Relaxed structures: Pnnm RuSb2(010) on P-4m2 AlInAs2(100) [zincblende (110)]

4 cells of RuSb2(010) on 3 of AlInAs2(100), with [100] along [001]; the film is strained by −1.0% and −3.0% in the plane and +0.8% along its normal. The learned potential PET-MAD placed the film on the substrate, for up to three pairs of terminations. DFT then relaxed up to 6 Å on each side of the interface, with the rest of the substrate held and the rest of the film rigid, and the same atoms of each slab alone.

The interface (18 Al, 36 As, 18 In, 28 Ru and 56 Sb atoms), relaxed in r2SCAN+rVV10:
156
Lattice="0 5.8982 0 -12.4194 0 0 0 0 60.48" pbc="T T F"
As -10.351 4.077 6.804
As -6.212 4.077 6.804
As -2.072 4.077 6.804
In -8.281 5.458 7.458
In -4.142 5.458 7.458
In -0.002 5.458 7.458
As -8.278 1.599 9.05
As -4.139 1.599 9.05
As 0.001 1.599 9.05
Al -10.348 2.947 8.985
Al -6.208 2.947 8.985
Al -2.068 2.947 8.985
As -10.346 4.267 11.107
As -6.206 4.267 11.107
As -2.066 4.267 11.107
In -12.415 5.884 11.146
In -8.275 5.884 11.146
In -4.136 5.884 11.146
As -8.28 1.601 13.191
As -4.14 1.601 13.191
As 0 1.601 13.191
Al -10.35 2.949 13.191
Al -6.21 2.949 13.191
Al -2.07 2.949 13.191
In -8.28 0 15.261
In -4.14 0 15.261
In 0 0 15.261
As -10.35 4.297 15.261
As -6.21 4.297 15.261
As -2.07 4.297 15.261
As -8.28 1.601 17.331
As -4.14 1.601 17.331
As 0 1.601 17.331
Al -10.35 2.949 17.331
Al -6.21 2.949 17.331
Al -2.07 2.949 17.331
In -8.28 0 19.401
In -4.14 0 19.401
In 0 0 19.401
As -10.35 4.297 19.401
As -6.21 4.297 19.401
As -2.07 4.297 19.401
As -8.28 1.601 21.471
As -4.14 1.601 21.471
As 0 1.601 21.471
Al -10.35 2.949 21.471
Al -6.21 2.949 21.471
Al -2.07 2.949 21.471
In -8.28 0 23.541
In -4.14 0 23.541
In 0 0 23.541
As -10.35 4.297 23.541
As -6.21 4.297 23.541
As -2.07 4.297 23.541
Al -6.23 2.91 25.548
Al -2.05 2.911 25.55
As -4.14 1.598 25.627
Al -10.351 2.933 25.593
As -12.404 1.557 25.675
As -8.297 1.558 25.674
As -6.202 4.353 27.508
As -2.079 4.351 27.513
As -10.35 4.281 27.658
In -8.28 0.011 27.84
In -4.141 0.048 27.752
In -0.001 0.011 27.844
Al -6.134 2.949 29.463
Al -2.15 2.948 29.47
Al -10.345 2.919 29.701
As -4.144 1.579 29.911
As -8.155 1.591 29.992
As -0.122 1.592 29.997
Sb -11.851 4.709 31.474
Sb -8.883 4.706 31.482
Sb -5.774 4.712 31.476
Sb -2.531 4.712 31.48
Ru -4.154 0.675 32.331
Ru -7.354 0.692 32.409
Ru -0.954 0.695 32.414
Ru -10.367 0.7 32.563
Sb -5.719 2.578 33.345
Sb -2.59 2.578 33.347
Sb -11.911 2.632 33.414
Sb -8.818 2.627 33.415
Sb -7.25 5.573 34.804
Sb -4.154 5.567 34.78
Sb -1.059 5.573 34.805
Sb -10.364 5.565 34.859
Ru -11.927 3.685 35.795
Ru -8.8 3.684 35.795
Ru -5.702 3.67 35.765
Ru -2.607 3.67 35.766
Sb -10.364 1.79 36.742
Sb -7.26 1.79 36.742
Sb -4.155 1.79 36.742
Sb -1.05 1.79 36.742
Sb -11.915 4.739 38.184
Sb -8.81 4.739 38.184
Sb -5.705 4.739 38.184
Sb -2.6 4.739 38.184
Ru -10.362 0.735 39.15
Ru -7.257 0.735 39.15
Ru -4.152 0.735 39.15
Ru -1.048 0.735 39.15
Sb -11.915 2.628 40.118
Sb -8.811 2.628 40.118
Sb -5.706 2.628 40.118
Sb -2.601 2.628 40.118
Sb -10.364 5.577 41.559
Sb -7.259 5.577 41.559
Sb -4.155 5.577 41.559
Sb -1.05 5.577 41.559
Ru -11.916 3.683 42.526
Ru -8.812 3.683 42.526
Ru -5.707 3.683 42.526
Ru -2.602 3.683 42.526
Sb -10.364 1.79 43.493
Sb -7.26 1.79 43.493
Sb -4.155 1.79 43.493
Sb -1.05 1.79 43.493
Sb -11.915 4.739 44.935
Sb -8.81 4.739 44.935
Sb -5.705 4.739 44.935
Sb -2.6 4.739 44.935
Ru -10.362 0.735 45.902
Ru -7.257 0.735 45.902
Ru -4.152 0.735 45.902
Ru -1.048 0.735 45.902
Sb -11.915 2.628 46.869
Sb -8.811 2.628 46.869
Sb -5.706 2.628 46.869
Sb -2.601 2.628 46.869
Sb -10.364 5.577 48.311
Sb -7.259 5.577 48.311
Sb -4.155 5.577 48.311
Sb -1.05 5.577 48.311
Ru -11.919 3.693 49.281
Ru -8.814 3.693 49.281
Ru -5.709 3.693 49.281
Ru -2.604 3.693 49.281
Sb -10.365 1.8 50.216
Sb -7.26 1.8 50.216
Sb -4.155 1.8 50.216
Sb -1.051 1.8 50.216
Sb -11.913 4.755 51.73
Sb -8.808 4.755 51.73
Sb -5.703 4.755 51.73
Sb -2.598 4.755 51.73
Ru -10.362 0.822 52.53
Ru -7.257 0.822 52.53
Ru -4.152 0.822 52.53
Ru -1.047 0.822 52.53
Sb -11.916 2.61 53.711
Sb -8.812 2.61 53.711
Sb -5.707 2.61 53.711
Sb -2.602 2.61 53.711

The strained slab of Pnnm RuSb2(010) alone (28 Ru and 56 Sb atoms), relaxed in r2SCAN+rVV10:
84
Lattice="0 5.8982 0 -12.4194 0 0 0 0 35.84" pbc="T T F"
Sb -11.913 4.741 6.736
Sb -8.808 4.74 6.736
Sb -5.704 4.741 6.736
Sb -2.599 4.741 6.736
Ru -4.151 0.65 7.931
Ru -1.047 0.65 7.931
Ru -10.361 0.65 7.931
Ru -7.256 0.65 7.931
Sb -11.914 2.617 8.728
Sb -8.809 2.617 8.728
Sb -5.704 2.617 8.728
Sb -2.599 2.617 8.728
Sb -10.361 5.539 10.216
Sb -7.256 5.539 10.216
Sb -4.152 5.539 10.216
Sb -1.047 5.539 10.216
Ru -11.913 3.661 11.171
Ru -8.809 3.661 11.171
Ru -5.704 3.661 11.171
Ru -2.599 3.661 11.171
Sb -10.362 1.777 12.136
Sb -7.257 1.777 12.136
Sb -4.152 1.777 12.136
Sb -1.047 1.777 12.136
Sb -11.912 4.726 13.578
Sb -8.808 4.726 13.578
Sb -5.703 4.726 13.578
Sb -2.598 4.726 13.578
Ru -10.36 0.723 14.544
Ru -7.255 0.723 14.544
Ru -4.15 0.723 14.544
Ru -1.045 0.723 14.544
Sb -11.913 2.616 15.512
Sb -8.808 2.616 15.512
Sb -5.703 2.616 15.512
Sb -2.598 2.616 15.512
Sb -10.362 5.565 16.953
Sb -7.257 5.565 16.953
Sb -4.152 5.565 16.953
Sb -1.047 5.565 16.953
Ru -11.914 3.671 17.92
Ru -8.809 3.671 17.92
Ru -5.704 3.671 17.92
Ru -2.599 3.671 17.92
Sb -10.362 1.777 18.887
Sb -7.257 1.777 18.887
Sb -4.152 1.777 18.887
Sb -1.047 1.777 18.887
Sb -11.912 4.726 20.329
Sb -8.808 4.726 20.329
Sb -5.703 4.726 20.329
Sb -2.598 4.726 20.329
Ru -10.36 0.723 21.295
Ru -7.255 0.723 21.295
Ru -4.15 0.723 21.295
Ru -1.045 0.723 21.295
Sb -11.913 2.616 22.263
Sb -8.808 2.616 22.263
Sb -5.703 2.616 22.263
Sb -2.598 2.616 22.263
Sb -10.362 5.565 23.704
Sb -7.257 5.565 23.704
Sb -4.152 5.565 23.704
Sb -1.047 5.565 23.704
Ru -11.916 3.681 24.675
Ru -8.811 3.681 24.675
Ru -5.706 3.681 24.675
Ru -2.602 3.681 24.675
Sb -10.363 1.787 25.61
Sb -7.258 1.787 25.61
Sb -4.153 1.787 25.61
Sb -1.048 1.787 25.61
Sb -11.91 4.742 27.123
Sb -8.806 4.742 27.123
Sb -5.701 4.742 27.123
Sb -2.596 4.742 27.123
Ru -10.359 0.809 27.924
Ru -7.254 0.809 27.924
Ru -4.15 0.809 27.924
Ru -1.045 0.809 27.924
Sb -11.914 2.597 29.105
Sb -8.809 2.597 29.105
Sb -5.704 2.597 29.105
Sb -2.599 2.597 29.105

The interface (18 Al, 36 As, 18 In, 28 Ru and 56 Sb atoms), relaxed in r2SCAN+rVV10:
156
Lattice="0 5.8982 0 -12.4194 0 0 0 0 60.48" pbc="T T F"
As -8.284 1.471 6.695
As -4.144 1.471 6.695
As -0.004 1.471 6.695
Al -10.353 2.555 7.438
Al -6.213 2.555 7.438
Al -2.074 2.555 7.438
In -12.418 0.035 8.927
In -8.278 0.035 8.927
In -4.138 0.035 8.927
As -10.349 4.321 9.105
As -6.209 4.321 9.105
As -2.07 4.321 9.105
As -8.28 1.577 11.092
As -4.14 1.577 11.092
As 0 1.577 11.092
Al -10.35 2.933 11.147
Al -6.21 2.933 11.147
Al -2.07 2.933 11.147
In -8.28 0 13.19
In -4.14 0 13.19
In 0 0 13.19
As -10.35 4.297 13.19
As -6.21 4.297 13.19
As -2.07 4.297 13.19
As -8.28 1.601 15.26
As -4.14 1.601 15.26
As 0 1.601 15.26
Al -10.35 2.949 15.26
Al -6.21 2.949 15.26
Al -2.07 2.949 15.26
In -8.28 0 17.33
In -4.14 0 17.33
In 0 0 17.33
As -10.35 4.297 17.33
As -6.21 4.297 17.33
As -2.07 4.297 17.33
As -8.28 1.601 19.4
As -4.14 1.601 19.4
As 0 1.601 19.4
Al -10.35 2.949 19.4
Al -6.21 2.949 19.4
Al -2.07 2.949 19.4
In -8.28 0 21.47
In -4.14 0 21.47
In 0 0 21.47
As -10.35 4.297 21.47
As -6.21 4.297 21.47
As -2.07 4.297 21.47
As -8.28 1.601 23.54
As -4.14 1.601 23.54
As 0 1.601 23.54
Al -10.35 2.949 23.54
Al -6.21 2.949 23.54
Al -2.07 2.949 23.54
As -6.211 4.355 25.528
In -8.312 0.01 25.632
As -10.375 4.311 25.596
As -2.031 4.313 25.588
In -4.106 5.893 25.62
In -12.41 0.065 25.682
Al -6.197 2.904 27.479
Al -2.074 2.937 27.623
As -8.27 1.62 27.695
As -4.137 1.596 27.684
Al -10.331 2.977 27.661
As -12.405 1.603 27.839
As -6.191 4.423 29.372
As -2.247 4.504 29.535
As -10.172 4.576 29.575
In -8.081 0.313 30
In -4.287 0.298 29.999
In -0.066 0.177 30.161
Sb -12.36 3.055 31.463
Sb -6.157 3.128 31.597
Sb -9.379 3.141 31.695
Sb -2.929 3.117 31.696
Ru -7.751 1.29 32.46
Ru -4.571 1.28 32.457
Ru -10.87 1.232 32.614
Ru -1.411 1.219 32.597
Sb -6.155 5.314 33.432
Sb -12.356 5.166 33.49
Sb -9.257 5.305 33.51
Sb -3.042 5.302 33.497
Sb -10.816 2.284 34.945
Sb -7.698 2.298 34.909
Sb -4.608 2.297 34.906
Sb -1.495 2.28 34.94
Ru -12.365 4.167 35.896
Ru -9.248 4.184 35.875
Ru -6.154 4.197 35.861
Ru -3.059 4.186 35.873
Sb -10.813 0.171 36.844
Sb -7.708 0.171 36.844
Sb -4.603 0.171 36.844
Sb -1.498 0.171 36.844
Sb -12.363 3.12 38.286
Sb -9.258 3.12 38.286
Sb -6.154 3.12 38.286
Sb -3.049 3.12 38.286
Ru -10.811 1.225 39.252
Ru -7.706 1.225 39.252
Ru -4.601 1.225 39.252
Ru -1.496 1.225 39.252
Sb -12.364 5.23 40.22
Sb -9.259 5.23 40.22
Sb -6.154 5.23 40.22
Sb -3.049 5.23 40.22
Sb -10.813 2.281 41.661
Sb -7.708 2.281 41.661
Sb -4.603 2.281 41.661
Sb -1.498 2.281 41.661
Ru -12.365 4.175 42.628
Ru -9.26 4.175 42.628
Ru -6.155 4.175 42.628
Ru -3.05 4.175 42.628
Sb -10.813 0.171 43.595
Sb -7.708 0.171 43.595
Sb -4.603 0.171 43.595
Sb -1.498 0.171 43.595
Sb -12.363 3.12 45.037
Sb -9.258 3.12 45.037
Sb -6.154 3.12 45.037
Sb -3.049 3.12 45.037
Ru -10.811 1.225 46.004
Ru -7.706 1.225 46.004
Ru -4.601 1.225 46.004
Ru -1.496 1.225 46.004
Sb -12.364 5.23 46.971
Sb -9.259 5.23 46.971
Sb -6.154 5.23 46.971
Sb -3.049 5.23 46.971
Sb -10.813 2.281 48.413
Sb -7.708 2.281 48.413
Sb -4.603 2.281 48.413
Sb -1.498 2.281 48.413
Ru -12.367 4.165 49.383
Ru -9.262 4.165 49.383
Ru -6.157 4.165 49.383
Ru -3.053 4.165 49.383
Sb -10.814 0.16 50.318
Sb -7.709 0.16 50.318
Sb -4.604 0.16 50.318
Sb -1.499 0.16 50.318
Sb -12.361 3.104 51.832
Sb -9.256 3.104 51.832
Sb -6.152 3.104 51.832
Sb -3.047 3.104 51.832
Ru -10.81 1.139 52.632
Ru -7.705 1.139 52.632
Ru -4.601 1.139 52.632
Ru -1.496 1.139 52.632
Sb -12.365 5.249 53.813
Sb -9.26 5.249 53.813
Sb -6.155 5.249 53.813
Sb -3.05 5.249 53.813
